Relaxed point defects in Ba3SrNb2O9 (P63/m)

Each is one defect in a periodic cell, named by the atoms that it adds and removes. Nearby atoms may have rearranged, and its site needn't be the most stable one. Unless it was free, the lattice is the bulk crystal's, which may come from another functional.

Nb in place of one Sr atom (Ba18Nb13O54Sr5, charge -3), loosely relaxed in r2SCAN:
90
Lattice="9.1153 5.2627 0 0 10.5254 0 0 0 15.4985" pbc="T T T"
Nb 9.109 5.267 0.043
Sr 6.093 10.514 0.049
O 1.134 6.049 1.241
O 7.506 6.012 1.217
O 1.387 0.963 1.251
O 3.231 3.325 1.335
O 0.072 8.783 1.26
O 4.582 6.48 1.357
O 4.227 11.039 1.41
O 6.547 8.691 1.499
Ba 0.082 3.473 1.607
Ba 5.989 3.541 1.642
Ba 2.941 8.777 1.616
O 7.362 11.831 1.561
Nb 6.158 6.993 2.345
Nb 9.043 12.368 2.34
Nb 2.981 12.2 2.439
O 1.622 2.769 3.707
O 5.876 5.403 3.747
O 1.464 7.62 3.721
O 4.615 12.857 3.682
Ba 3.024 5.261 3.837
O 4.891 7.986 3.785
O 2.69 10.536 3.773
Ba 6.077 10.51 3.756
O 8.851 10.752 3.769
Ba 9.097 15.773 3.846
O 7.596 7.529 3.852
O 7.893 13.34 3.889
Nb 3.021 1.745 5.082
Nb 0.003 7.023 5.287
Nb 6.09 6.993 5.292
Ba 0.047 3.491 5.742
Ba 3.066 8.816 5.737
Ba 6.007 13.974 5.736
O 3.332 3.478 6
O 1.404 1.2 6.089
O 1.327 5.878 6.079
O 4.438 6.447 6.1
O 4.364 11.188 6.073
O 7.314 5.808 6.167
O 6.416 8.626 6.234
O 0.418 8.662 6.185
O 7.559 11.723 6.235
Sr 3.042 5.23 7.692
Sr 0.033 10.543 7.724
Sr 6.043 10.537 7.742
O 2.695 7.164 9.25
O 1.556 4.04 9.261
O 4.866 4.624 9.253
O 8.674 7.1 9.332
O 4.651 9.394 9.424
O 1.792 10.006 9.367
O 5.813 12.34 9.433
O 7.783 14.514 9.355
O 7.748 9.874 9.455
Ba 6.047 7.072 9.802
Ba 9.102 12.227 9.808
Ba 3.095 12.298 9.84
Nb 6.125 3.55 10.198
Nb 9.113 8.743 10.213
Nb 3.001 8.785 10.209
O 1.198 2.448 11.605
O 6.41 5.087 11.626
O 1.52 8.27 11.639
Ba 0.023 0.017 11.691
O 4.702 3.013 11.717
O 0.274 5.012 11.719
O 4.198 7.806 11.7
Ba 6.072 10.526 11.725
Ba 3.06 5.269 11.811
O 7.654 8.142 11.818
O 3.234 10.367 11.8
O 7.365 13.087 11.811
Nb 0.088 3.429 13.184
Nb 6.14 3.585 13.194
Nb 2.963 8.797 13.182
O 1.781 3.949 13.928
O 2.571 7.06 13.946
O 4.866 4.781 14.009
Ba 6.246 7.024 14.109
O 4.552 9.284 14.148
Ba 9.066 12.377 14.102
O 7.973 9.784 14.212
O 5.786 12.536 14.249
O 7.714 14.841 14.201
O 9.048 7.019 14.265
O 1.584 9.73 14.294
Ba 3.016 12.171 14.363
Sr 3.03 5.278 15.489

Nb in place of one Sr atom (Ba18Nb13O54Sr5, charge -2, atomic moments summing to 0.8 μB), loosely relaxed in r2SCAN:
90
Lattice="9.1153 5.2627 0 0 10.5254 0 0 0 15.4985" pbc="T T T"
Nb 9.106 5.259 0.034
Sr 6.101 10.522 0.059
O 1.116 6.008 1.246
O 1.404 1.014 1.322
O 3.263 3.312 1.324
O 7.492 5.999 1.278
O 0.124 8.769 1.309
O 4.549 6.467 1.402
O 4.232 11.073 1.415
O 6.517 8.697 1.501
Ba 6.03 3.582 1.644
O 7.384 11.842 1.564
Ba 0.044 3.437 1.663
Ba 3.002 8.766 1.681
Nb 9.07 12.348 2.321
Nb 6.134 7.016 2.415
Nb 2.997 12.218 2.407
O 1.71 2.776 3.735
O 5.889 5.333 3.724
O 1.455 7.615 3.711
O 4.568 12.845 3.701
Ba 3.043 5.263 3.834
Ba 9.107 5.258 3.814
O 7.684 7.587 3.818
O 4.816 8.06 3.752
Ba 6.092 10.523 3.778
O 2.728 10.602 3.801
O 8.87 10.778 3.765
O 7.92 13.312 3.889
Nb 6.102 7.001 5.187
Nb 3.027 12.269 5.185
Nb 0.008 7.036 5.313
Ba 6.036 3.504 5.745
Ba 0.01 3.497 5.756
Ba 3.103 8.778 5.751
O 1.421 1.222 6.136
O 3.35 3.456 6.057
O 7.347 5.833 6.125
O 1.337 5.885 6.069
O 4.45 6.43 6.058
O 4.359 11.2 6.12
O 0.438 8.666 6.196
O 6.41 8.656 6.168
O 7.569 11.733 6.25
Sr 3.061 5.256 7.685
Sr 9.113 5.28 7.718
Sr 6.059 10.507 7.741
O 1.547 4.048 9.254
O 4.835 4.608 9.283
O 8.673 7.1 9.334
O 2.686 7.153 9.259
O 7.753 14.514 9.349
O 4.624 9.395 9.417
O 1.769 9.993 9.369
O 5.803 12.331 9.43
O 7.742 9.864 9.464
Ba 6.037 7.062 9.794
Ba 9.089 12.228 9.782
Ba 3.087 12.292 9.818
Nb 0 3.477 10.202
Nb 6.109 3.536 10.207
Nb 2.984 8.778 10.203
O 1.189 2.47 11.615
O 6.391 5.072 11.639
O 1.519 8.252 11.649
Ba 0.003 0.01 11.697
O 4.674 2.986 11.727
O 0.259 5.01 11.732
O 4.197 7.818 11.699
Ba 6.06 10.518 11.716
Ba 3.059 5.261 11.784
O 7.658 8.146 11.82
O 3.218 10.347 11.808
O 7.356 13.074 11.804
Nb 0.056 3.438 13.19
Nb 6.122 3.566 13.195
Nb 2.98 8.793 13.191
O 1.744 3.955 13.938
O 2.609 7.062 13.938
O 4.846 4.767 13.984
Ba 9.087 12.341 13.959
Ba 6.195 7.027 14.127
O 4.572 9.276 14.146
O 9.011 7.022 14.222
O 1.615 9.747 14.248
O 7.969 9.812 14.186
O 5.775 12.491 14.186
O 7.666 14.785 14.21
Ba 3.007 12.183 14.271
Sr 3.033 5.278 15.497

Nb in place of one Sr atom (Ba18Nb13O54Sr5, atomic moments summing to 2.6 μB), relaxed in r2SCAN:
90
Lattice="9.1153 5.2627 0 0 10.5254 0 0 0 15.4985" pbc="T T T"
Nb 0.001 10.524 0
Sr 6.081 10.528 0.032
O 1.46 0.976 1.279
O 3.338 3.257 1.266
O 1.167 5.991 1.289
O 7.528 6.03 1.271
O 4.608 6.506 1.294
O 0.117 8.757 1.262
Ba 0.051 3.451 1.546
Ba 6.098 3.573 1.541
Ba 2.963 8.746 1.518
O 6.539 8.71 1.516
O 4.283 11.011 1.536
O 7.403 11.817 1.549
Nb 6.155 7.009 2.311
Nb 3.001 12.208 2.308
Nb 9.081 12.344 2.311
O 1.763 2.697 3.688
O 5.904 5.433 3.693
O 1.459 7.657 3.684
Ba 6.077 10.521 3.74
O 4.454 12.822 3.745
Ba 3.041 5.264 3.818
O 4.907 7.964 3.752
Ba 0.004 10.522 3.821
O 8.884 10.785 3.76
O 7.585 7.547 3.854
O 2.745 10.712 3.863
O 7.91 13.317 3.861
Nb 6.117 7.002 5.296
Nb 3.009 12.256 5.293
Nb 9.112 12.318 5.297
Ba 6.031 3.494 5.703
Ba 0.017 3.557 5.705
Ba 3.076 8.735 5.7
O 3.313 3.469 6.042
O 1.357 5.931 6.046
O 4.463 6.396 6.05
O 7.333 5.813 6.147
O 0.425 8.704 6.146
O 1.374 1.277 6.153
O 6.395 8.643 6.214
O 4.298 11.2 6.21
O 7.557 11.738 6.224
Sr 3.042 5.262 7.713
Sr 0.002 10.524 7.749
Sr 6.077 10.524 7.785
O 1.563 4.047 9.273
O 4.821 4.585 9.287
O 2.724 7.142 9.284
O 7.745 14.509 9.345
O 8.696 7.081 9.351
O 4.656 9.389 9.447
O 1.785 9.971 9.351
O 7.763 9.854 9.45
O 5.806 12.316 9.455
Ba 6.044 7.05 9.797
Ba 9.102 12.228 9.793
Ba 3.088 12.29 9.795
Nb 0.008 3.467 10.2
Nb 6.109 3.529 10.205
Nb 3.003 8.783 10.202
O 1.21 2.468 11.638
O 6.374 5.074 11.635
O 1.535 8.238 11.645
Ba 0.001 0 11.676
O 0.235 5 11.737
O 4.212 7.821 11.745
Ba 6.078 10.522 11.68
O 4.665 2.963 11.752
Ba 3.042 5.265 11.757
O 7.66 8.129 11.812
O 3.215 10.352 11.804
O 7.357 13.088 11.809
Nb 0.038 3.441 13.186
Nb 6.119 3.578 13.189
Nb 2.964 8.778 13.187
O 1.715 3.97 13.95
O 4.836 4.773 13.962
Ba 6.154 7.04 13.977
O 2.581 7.076 13.983
Ba 3.021 12.214 13.956
Ba 9.069 12.334 13.952
O 9.001 7.029 14.236
O 4.511 9.28 14.203
O 1.59 9.757 14.227
O 7.951 9.795 14.206
O 5.781 12.528 14.23
O 7.659 14.809 14.219
Sr 3.039 5.257 15.466

Nb in place of one Sr atom (Ba18Nb13O54Sr5, charge +2, atomic moments summing to 0.9 μB), loosely relaxed in r2SCAN:
90
Lattice="9.1153 5.2627 0 0 10.5254 0 0 0 15.4985" pbc="T T T"
Nb 9.113 5.263 0.003
Sr 6.082 10.531 0.03
O 3.314 3.205 1.202
O 1.138 6.034 1.236
O 7.649 5.995 1.187
O 4.72 6.493 1.17
O 0.077 8.778 1.214
O 1.448 0.914 1.257
Ba 0.098 3.441 1.504
Ba 6.09 3.59 1.517
Ba 2.926 8.738 1.477
O 6.619 8.669 1.451
O 4.277 10.987 1.534
O 7.38 11.823 1.555
Nb 6.106 7.067 2.327
Nb 3.03 12.199 2.31
Nb 9.064 12.319 2.312
O 1.753 2.656 3.649
O 5.941 5.446 3.639
O 4.901 7.97 3.625
O 1.447 7.663 3.66
Ba 6.088 10.545 3.745
O 8.897 10.786 3.707
O 4.441 12.832 3.693
Ba 3.013 5.233 3.826
O 7.578 7.526 3.838
Ba 0.019 10.514 3.81
O 7.917 13.313 3.849
O 2.761 10.709 3.866
Nb 6.153 6.956 5.289
Nb 0.007 7.075 5.293
Nb 2.983 12.243 5.293
Ba 0.003 3.573 5.69
Ba 3.1 8.734 5.673
Ba 6.016 13.982 5.692
O 3.284 3.479 5.996
O 1.369 5.931 6.008
O 4.456 6.367 5.951
O 1.358 1.28 6.149
O 7.322 5.789 6.173
O 6.351 8.627 6.167
O 0.444 8.701 6.152
O 4.306 11.229 6.204
O 7.566 11.714 6.192
Sr 3.043 5.266 7.708
Sr 0.007 10.522 7.753
Sr 6.075 10.518 7.79
O 1.553 4.074 9.306
O 4.815 4.56 9.291
O 8.677 7.086 9.342
O 2.763 7.158 9.325
O 1.793 9.996 9.347
O 7.759 14.502 9.346
O 4.659 9.42 9.54
O 7.749 9.855 9.489
O 5.831 12.307 9.5
Ba 3.102 1.799 9.811
Ba 0 6.949 9.808
Ba 6.021 7.051 9.823
Nb 6.134 3.542 10.203
Nb 9.112 8.711 10.204
Nb 2.971 8.82 10.216
O 1.201 2.474 11.648
O 6.359 5.077 11.63
Ba 9.103 5.269 11.69
O 1.539 8.255 11.664
Ba 6.101 10.549 11.67
O 4.677 2.956 11.805
O 0.221 5.001 11.792
Ba 3.032 5.248 11.754
O 7.672 8.125 11.835
O 7.364 13.127 11.846
O 4.21 7.827 11.861
O 3.179 10.345 11.868
Nb 0.054 3.467 13.184
Nb 6.09 3.586 13.186
Nb 3.003 8.732 13.182
O 1.737 3.964 13.944
O 4.845 4.798 13.965
O 2.508 7.112 14.04
Ba 6.188 7.05 14.017
Ba 3.029 12.201 13.98
Ba 9.025 12.342 13.984
O 7.676 14.869 14.237
O 9.045 7.006 14.28
O 4.409 9.278 14.328
O 7.982 9.749 14.264
O 1.482 9.785 14.309
O 5.806 12.582 14.296
Sr 3.038 5.256 15.466

One Sr vacancy (Ba18Nb12O54Sr5, charge -2), loosely relaxed in r2SCAN:
89
Lattice="9.1153 5.2627 0 0 10.5254 0 0 0 15.4985" pbc="T T T"
Sr 6.074 10.531 0.012
O 1.749 1.247 1.253
O 7.187 6.156 1.274
O 0.207 8.405 1.269
O 3.734 3.482 1.494
O 1.156 5.57 1.482
O 4.253 6.745 1.478
Ba 9.02 8.376 1.493
Ba 2.751 9.054 1.505
Ba 6.476 14.152 1.506
O 6.385 8.788 1.635
O 4.42 11.131 1.643
O 7.437 11.662 1.632
Nb 3.175 1.887 2.346
Nb 0.048 6.837 2.347
Nb 5.902 7.073 2.347
O 1.841 2.756 3.676
O 5.814 5.48 3.681
O 1.47 7.558 3.681
Ba 3.042 5.263 3.791
Ba 6.082 10.525 3.75
Ba 9.114 5.265 3.881
O 7.578 7.54 3.894
O 2.735 10.721 3.889
O 7.917 13.319 3.891
O 4.932 8.049 3.969
O 8.799 10.774 3.97
O 4.505 12.752 3.978
Nb 6.196 7.028 5.345
Nb 2.99 12.168 5.346
Nb 9.045 12.377 5.346
Ba 0.105 3.599 5.776
Ba 5.946 3.553 5.783
Ba 3.064 8.635 5.779
O 1.267 1.265 6.087
O 3.219 3.401 6.125
O 7.383 5.731 6.093
O 1.336 6.034 6.124
O 4.554 6.349 6.118
O 0.461 8.792 6.092
O 6.541 8.569 6.398
O 4.147 11.098 6.402
O 7.535 11.904 6.393
Sr 0 0 7.749
Sr 3.039 5.263 7.695
Sr 6.078 10.524 7.804
O 1.584 3.88 9.106
O 4.972 4.692 9.097
O 2.573 7.216 9.102
O 8.658 6.994 9.409
O 4.56 9.439 9.379
O 7.781 9.75 9.374
O 1.732 10.056 9.407
O 5.9 12.387 9.373
O 7.85 14.523 9.414
Ba 6.054 7.155 9.721
Ba 3.173 12.231 9.716
Ba 9.01 12.188 9.723
Nb 0.074 3.41 10.154
Nb 6.127 3.621 10.153
Nb 2.92 8.757 10.153
O 4.612 3.036 11.519
O 0.319 5.012 11.527
O 4.183 7.739 11.529
O 1.198 2.467 11.611
O 6.383 5.065 11.613
O 1.539 8.248 11.607
Ba 0.002 10.522 11.615
Ba 3.036 5.262 11.749
Ba 6.074 10.525 11.71
O 7.646 8.23 11.821
O 3.302 10.308 11.819
O 7.276 13.032 11.824
Nb 3.216 8.716 13.153
Nb 9.066 8.953 13.153
Nb 5.941 13.899 13.153
O 1.678 4.128 13.866
O 4.696 4.656 13.855
O 2.732 7 13.864
Ba 2.639 1.635 13.996
Ba 6.366 6.733 13.995
Ba 0.098 7.414 14.011
O 4.866 9.041 14.019
O 7.96 10.224 14.012
O 5.378 12.303 14.001
O 8.907 7.39 14.238
O 1.932 9.631 14.229
O 7.364 14.537 14.252
Sr 3.043 5.257 15.485

One Sr vacancy (Ba18Nb12O54Sr5), loosely relaxed in r2SCAN:
89
Lattice="9.1153 5.2627 0 0 10.5254 0 0 0 15.4985" pbc="T T T"
Sr 3.042 5.296 0.027
O 5.155 6.033 1.039
Ba 0.17 3.004 1.143
O 6.691 8.392 1.109
Ba 2.574 9.125 1.184
O 1.378 6.606 1.327
O 7.486 11.772 1.493
O 3.134 3.464 1.648
O 4.423 11.25 1.627
O 9.027 14.248 1.595
O 8.156 4.912 1.693
O 1.598 0.97 1.765
Ba 6.037 3.536 1.767
Nb 5.88 7.207 2.332
Nb 9.021 12.28 2.451
Nb 3.121 12.301 2.551
O 4.534 8.188 3.148
O 5.657 5.597 3.745
O 7.377 7.479 3.708
O 8.966 10.738 3.656
Ba 6.043 10.654 3.827
Ba 2.904 5.225 3.91
O 1.802 2.728 4.015
O 1.363 7.717 3.983
Ba 0.141 10.472 3.953
O 4.535 12.894 3.989
O 7.863 13.238 3.972
O 2.89 10.8 4.113
Nb 6.068 6.824 5.303
Nb 0.041 7.074 5.418
Nb 2.98 1.817 5.528
Ba 8.994 8.817 5.663
O 6.176 8.651 5.895
Ba 3.115 8.841 5.871
O 4.337 6.498 5.985
O 1.255 5.768 6.093
O 7.528 11.534 6.085
Ba 6.046 13.824 6.222
O 3.445 3.508 6.269
O 7.275 5.822 6.286
O 1.36 1.387 6.417
O 0.339 8.565 6.516
O 4.252 11.266 6.484
Sr 6.147 10.397 7.739
Sr 3.003 5.336 7.752
Sr 9.105 5.307 7.886
O 5.863 12.531 8.936
O 4.945 4.764 9.106
O 4.632 9.282 9.232
O 1.727 3.994 9.325
O 2.597 7.128 9.291
O 1.782 9.946 9.341
O 7.907 9.878 9.311
O 8.824 7.099 9.454
Ba 3.109 12.225 9.496
O 7.769 14.645 9.457
Ba 9.073 12.333 9.744
Ba 6.15 7.057 9.838
Nb 6.047 3.548 10.076
Nb 0.105 3.544 10.202
Nb 3.034 8.765 10.152
O 4.598 2.902 11.399
O 6.242 5.05 11.648
O 0.335 5.076 11.648
Ba 3.071 5.281 11.648
O 4.236 7.768 11.585
O 7.237 13.009 11.623
O 1.558 8.275 11.691
O 7.669 8.253 11.725
O 3.349 10.318 11.667
Ba 6.101 10.509 11.73
O 1.224 2.562 11.769
Ba 9.093 5.295 11.825
Nb 3.095 8.786 13.119
Nb 6.049 13.978 13.072
Nb 9.055 8.816 13.18
Ba 2.987 1.804 13.619
Ba 0.032 7.185 13.847
O 4.582 4.432 13.853
O 7.882 10.114 13.948
O 5.648 12.285 13.893
Ba 6.11 6.822 13.983
O 2.735 7.102 13.98
O 4.746 9.175 14.007
O 7.533 14.601 14.005
O 1.923 9.885 14.133
O 8.671 7.252 14.187
O 1.482 3.982 14.285
Sr 6.086 10.508 15.483

One Sr vacancy (Ba18Nb12O54Sr5, charge -1, atomic moments summing to 0.8 μB), loosely relaxed in r2SCAN:
89
Lattice="9.1153 5.2627 0 0 10.5254 0 0 0 15.4985" pbc="T T T"
Sr 6.066 10.531 0.006
O 1.731 1.251 1.257
O 7.173 6.153 1.267
O 0.206 8.417 1.281
O 3.717 3.485 1.511
O 1.157 5.589 1.49
O 4.247 6.739 1.507
Ba 9.016 8.4 1.486
Ba 2.759 9.044 1.508
Ba 6.453 14.149 1.504
O 6.37 8.791 1.638
O 4.413 11.143 1.64
O 7.437 11.657 1.628
Nb 3.154 1.883 2.348
Nb 0.036 6.85 2.349
Nb 5.909 7.073 2.348
O 1.838 2.751 3.694
O 5.828 5.483 3.7
O 1.463 7.569 3.702
Ba 3.031 5.261 3.792
Ba 6.074 10.532 3.76
O 7.564 7.543 3.875
O 2.757 10.729 3.882
O 7.92 13.311 3.879
Ba 9.107 15.781 3.874
O 4.927 8.047 3.985
O 8.812 10.771 3.973
O 4.505 12.757 3.987
Nb 6.172 7.03 5.359
Nb 2.993 12.184 5.36
Nb 9.051 12.367 5.357
Ba 0.099 3.588 5.782
Ba 5.959 3.56 5.8
Ba 3.053 8.65 5.798
O 1.274 1.251 6.085
O 3.223 3.408 6.137
O 7.392 5.749 6.084
O 1.332 6.03 6.141
O 4.552 6.354 6.146
O 0.442 8.789 6.096
O 6.544 8.578 6.387
O 4.147 11.104 6.405
O 7.524 11.901 6.377
Sr 3.034 5.261 7.713
Sr 9.113 5.264 7.751
Sr 6.08 10.525 7.791
O 1.588 3.885 9.128
O 4.972 4.683 9.094
O 2.577 7.212 9.114
O 8.666 6.997 9.411
O 4.564 9.439 9.367
O 7.777 9.755 9.366
O 1.726 10.042 9.41
O 5.897 12.38 9.368
O 7.846 14.534 9.422
Ba 6.056 7.141 9.707
Ba 3.159 12.229 9.7
Ba 9.017 12.198 9.717
Nb 0.06 3.419 10.148
Nb 6.125 3.606 10.144
Nb 2.937 8.761 10.146
O 4.607 3.035 11.513
O 0.301 5.016 11.528
O 4.187 7.744 11.524
O 1.187 2.474 11.627
O 6.358 5.062 11.619
O 1.548 8.244 11.618
Ba 0.01 10.527 11.625
Ba 3.037 5.26 11.745
Ba 6.079 10.53 11.709
O 7.651 8.219 11.807
O 3.282 10.306 11.805
O 7.273 13.04 11.814
Nb 3.206 8.714 13.155
Nb 9.075 8.949 13.158
Nb 5.952 13.905 13.157
O 1.678 4.135 13.871
O 4.694 4.649 13.857
O 2.738 6.998 13.864
Ba 2.647 1.639 14.014
Ba 6.358 6.742 13.998
Ba 0.099 7.4 14.033
O 4.861 9.048 14.007
O 7.955 10.215 14.008
O 5.383 12.304 13.99
O 8.903 7.388 14.236
O 1.93 9.634 14.229
O 7.371 14.535 14.255
Sr 3.046 5.261 15.496

One Sr vacancy (Ba18Nb12O54Sr5, charge +1, atomic moments summing to 0.8 μB), loosely relaxed in r2SCAN:
89
Lattice="9.1153 5.2627 0 0 10.5254 0 0 0 15.4985" pbc="T T T"
Sr 3.082 5.304 0.003
O 5.201 6.071 1.05
Ba 0.172 3.151 1.17
O 1.352 6.637 1.196
O 6.682 8.52 1.249
Ba 2.697 9.125 1.201
O 7.521 11.959 1.325
O 8.227 4.832 1.453
O 0.021 9.106 1.555
O 1.559 0.999 1.716
O 3.131 3.495 1.665
O 4.431 11.307 1.657
Ba 5.94 3.516 1.857
Nb 5.895 7.23 2.366
Nb 9.037 12.142 2.414
Nb 3.054 1.788 2.541
O 4.532 8.148 3.248
O 8.952 10.563 3.464
O 5.722 5.575 3.742
O 7.428 7.44 3.726
O 1.323 7.678 3.843
Ba 2.972 5.174 3.947
Ba 5.977 10.658 3.881
O 7.883 13.178 3.854
O 1.766 2.703 3.995
Ba 0.157 10.568 4.005
O 4.474 12.92 4.025
O 2.869 10.764 4.059
Nb 6.101 6.81 5.319
Nb 0.013 7.139 5.368
Nb 2.992 1.786 5.513
Ba 9.026 8.827 5.694
Ba 3.127 8.806 5.842
O 6.208 8.635 5.914
O 1.27 5.852 6.008
O 4.373 6.446 5.997
O 7.537 11.569 6.05
O 1.335 1.302 6.315
O 3.355 3.469 6.32
O 7.303 5.806 6.299
O 0.325 8.663 6.378
O 4.272 11.221 6.425
Ba 5.99 13.868 6.466
Sr 2.974 5.345 7.775
Sr 6.157 10.395 7.76
Sr 0.018 0.049 7.92
O 5.021 4.716 8.962
O 5.85 12.504 8.958
O 1.708 4.007 9.349
O 2.672 7.135 9.305
O 4.672 9.331 9.307
O 1.83 9.94 9.322
O 7.912 9.869 9.315
O 7.798 14.575 9.419
O 8.823 7.096 9.467
Ba 3.106 12.237 9.557
Ba 6.134 7.058 9.82
Ba 9.102 12.311 9.811
Nb 6.063 3.552 10.08
Nb 0.089 3.535 10.236
Nb 3.058 8.777 10.185
O 4.594 2.923 11.385
O 6.238 5.049 11.6
O 4.277 7.792 11.641
O 7.229 13.009 11.633
O 0.31 5.069 11.675
Ba 3.041 5.291 11.68
O 7.656 8.236 11.749
O 1.57 8.267 11.673
O 3.327 10.317 11.724
Ba 6.095 10.503 11.722
O 1.221 2.555 11.795
Ba 9.092 5.281 11.858
Nb 3.071 8.763 13.15
Nb 6.029 13.966 13.073
Nb 9.05 8.814 13.207
Ba 2.939 1.769 13.683
O 4.581 4.453 13.83
Ba 6.094 6.845 13.897
O 2.711 7.043 13.924
Ba 0.018 7.177 13.925
O 5.608 12.287 13.888
O 7.863 10.092 13.987
O 7.502 14.615 14.007
O 8.659 7.265 14.225
O 4.646 9.162 14.172
O 1.837 9.802 14.152
O 1.485 4.004 14.291
Sr 6.079 10.548 15.487
